Relaxed point defects in K2PdS (Cmcm)

Each is one defect in a periodic cell, named by the atoms that it adds and removes. Nearby atoms may have rearranged, and its site needn't be the most stable one. Unless it was free, the lattice is the bulk crystal's, which may come from another functional.

One K vacancy (K47Pd24S24, charge -1), relaxed in r2SCAN:
95
Lattice="0 -7.3156 -11.6506 0 -7.3156 11.6506 -13.9702 -3.6578 5.8253" pbc="T T T"
K -6.273 -8.399 -7.273
K -2.985 -8.382 -7.279
K -7.637 -9.954 -4.371
K -10.91 -9.866 -4.369
K -1.581 -9.898 -4.359
S -4.609 -9.105 -4.367
K -6.21 -6.282 -4.367
K -2.968 -6.263 -4.367
Pd -13.952 -11.029 -2.908
Pd -4.627 -10.999 -2.913
Pd -9.195 -7.374 -2.911
K -12.291 -8.248 -1.665
S -4.64 -12.898 -1.464
K -7.67 -12.07 -1.453
K -10.926 -12.032 -1.46
S -0.032 -9.146 -1.536
K -6.268 -8.406 -1.469
K -1.621 -4.713 -1.475
S -13.941 -12.896 -1.423
K -1.608 -12.021 -1.434
S -9.278 -9.247 -1.438
K -3.017 -8.393 -1.405
S -4.636 -5.564 -1.448
Pd -4.623 -11.008 -0.002
Pd -13.925 -10.945 -0.03
Pd -9.288 -7.35 0.01
Pd -4.638 -3.67 0.006
S -9.276 -12.775 1.443
S -13.941 -9.027 1.387
K -12.314 -6.245 1.401
K -12.313 -13.561 1.508
K -6.255 -13.595 1.462
K -3 -13.567 1.458
K -10.926 -9.944 1.453
K -7.632 -9.946 1.455
K -1.072 -9.876 1.455
S -4.53 -9.134 1.453
K -6.247 -6.295 1.458
K -2.973 -6.284 1.459
S -9.274 -5.463 1.465
K -1.609 -2.615 1.461
S -4.638 -1.779 1.463
Pd -9.297 -14.661 2.9
Pd -4.628 -11.004 2.913
Pd -13.967 -10.91 2.863
Pd -9.278 -7.356 2.922
Pd -4.64 -3.677 2.914
S -9.286 -16.563 4.345
K -1.601 -12.014 4.344
K -12.315 -8.387 4.329
K -3.02 -8.399 4.316
S -13.945 -5.581 4.334
S -4.63 -12.887 4.379
K -7.689 -12.072 4.357
S -9.293 -9.253 4.387
S -0.029 -9.145 4.446
K -6.272 -8.415 4.379
S -4.646 -5.574 4.367
K -7.677 -4.753 4.363
K -10.929 -4.717 4.37
K -1.623 -4.713 4.393
K -12.297 -15.57 4.575
K -11.001 -12.159 4.652
Pd -9.195 -14.692 5.82
Pd -4.631 -10.984 5.826
Pd -13.968 -10.91 5.782
Pd -9.293 -7.348 5.829
Pd -13.956 -3.715 5.817
Pd -4.63 -3.679 5.824
S -13.967 -16.489 7.28
S -9.208 -12.812 7.28
K -10.957 -9.98 7.28
K -7.669 -9.96 7.284
K -1.596 -9.896 7.28
S -13.947 -9.064 7.281
S -4.637 -9.095 7.285
K -12.307 -6.271 7.279
K -6.264 -6.286 7.282
K -2.983 -6.269 7.278
S -9.29 -5.446 7.279
Pd -4.629 -10.983 8.746
Pd -9.299 -7.347 8.728
Pd -13.957 -10.912 8.78
K -11 -12.152 9.911
K -7.693 -12.072 10.206
S -9.298 -9.251 10.175
K -12.315 -8.382 10.229
K -6.275 -8.407 10.189
K -2.989 -8.381 10.202
Pd -9.282 -7.354 11.639
Pd -13.967 -10.913 11.702
K -10.949 -9.947 13.105
K -7.682 -9.943 13.108
S -13.95 -9.029 13.175
Pd -13.937 -10.944 14.594
